Relaxed crystal structures

TlAuS (Pmma), relaxed in r2SCAN+rVV10:
{"group": "Pmma", "cell": {"a": 6.455, "b": 4.44, "c": 5.405}, "sites": [["Tl", "2e", 0.25, 0, 0.302], ["Au", "2b", 0, 0.5, 0], ["S", "2f", 0.25, 0.5, 0.6919]]}

WSeS (R3m), relaxed in r2SCAN+rVV10:
{"group": "R3m", "cell": {"a": 3.236, "c": 19.153}, "sites": [["W", "3a", 0, 0, 0], ["S", "3a", 0, 0, 0.2536], ["Se", "3a", 0, 0, 0.4221]]}

RuSeS (P213), relaxed in r2SCAN+rVV10:
{"group": "P2_13", "cell": {"a": 5.786}, "sites": [["Ru", "4a", 0.992, 0.992, 0.992], ["S", "4a", 0.3848, 0.3848, 0.3848], ["Se", "4a", 0.618, 0.618, 0.618]]}

MoSeS (R3m), relaxed in r2SCAN+rVV10:
{"group": "R3m", "cell": {"a": 6.476, "c": 19.257}, "sites": [["Mo", "3a", 0, 0, 0], ["Mo", "9b", 0.4999, 0.5001, -0.0001], ["S", "9b", 0.4997, 0.5003, 0.2545], ["Se", "3a", 0, 0, 0.2449], ["Se", "9b", 0.4998, 0.5002, 0.4214], ["S", "3a", 0, 0, 0.4115]]}

MoSeS (Cm), relaxed in r2SCAN+rVV10:
{"group": "Cm", "cell": {"a": 11.22, "b": 6.478, "c": 7.427, "beta": 120.69}, "sites": [["Mo", "2a", 0.0022, 0, 0], ["Mo", "2a", 0.4999, 0, 0.0011], ["Mo", "4b", 0.2512, 0.2455, 0.0007], ["S", "2a", 0.4159, 0, 0.2414], ["S", "2a", 0.2529, 0, 0.7586], ["S", "4b", 0.0045, 0.2507, 0.7633], ["Se", "2a", 0.9226, 0, 0.262], ["Se", "2a", 0.7451, 0, 0.7384], ["Se", "4b", 0.1742, 0.2497, 0.2662]]}

RuAsS (P21/c), relaxed in r2SCAN:
{"group": "P2_1/c", "cell": {"a": 5.924, "b": 5.911, "c": 5.969, "beta": 111.15}, "sites": [["Ru", "4e", 0.2841, 0.0052, 0.2964], ["S", "4e", 0.3427, 0.3739, 0.185], ["As", "4e", 0.15, 0.6259, 0.3716]]}

MoSeS (Pm), relaxed in r2SCAN:
{"group": "Pm", "cell": {"a": 5.627, "b": 3.253, "c": 6.977, "beta": 106.42}, "sites": [["Mo", "1a", 0.006, 0, 0], ["Mo", "1b", 0.4944, 0.5, 0.0004], ["S", "1a", 0.4143, 0, 0.2301], ["S", "1a", 0.2538, 0, 0.7706], ["Se", "1b", 0.9207, 0.5, 0.2498], ["Se", "1b", 0.7451, 0.5, 0.7506]]}

PtSeS (R3m), relaxed in r2SCAN+rVV10:
{"group": "R3m", "cell": {"a": 3.609, "c": 16.872}, "sites": [["Pt", "3a", 0, 0, 0], ["S", "3a", 0, 0, 0.2609], ["Se", "3a", 0, 0, 0.7466]]}

PtSeS (C2/m), relaxed in r2SCAN+rVV10:
{"group": "C2/m", "cell": {"a": 12.319, "b": 3.629, "c": 6.283, "beta": 119.99}, "sites": [["Pt", "2a", 0, 0, 0], ["Pt", "2d", 0, 0.5, 0.5], ["S", "4i", 0.1091, 0, 0.7757], ["Se", "4i", 0.6289, 0, 0.2912]]}

PtSeS (P212121), relaxed in r2SCAN+rVV10:
{"group": "P2_12_12_1", "cell": {"a": 5.574, "b": 5.689, "c": 8.112}, "sites": [["Pt", "4a", 0.0377, 0.9918, -0.0001], ["S", "4a", 0.0785, 0.1185, 0.4221], ["Se", "4a", 0.8576, 0.8837, 0.5919]]}

PtSeS (P2/m), relaxed in r2SCAN+rVV10:
{"group": "P2/m", "cell": {"a": 6.288, "b": 3.629, "c": 5.291, "beta": 90.74}, "sites": [["Pt", "1a", 0, 0, 0], ["Pt", "1e", 0.5, 0.5, 0], ["S", "2m", 0.6705, 0, 0.2188], ["Se", "2n", 0.1679, 0.5, 0.2609]]}
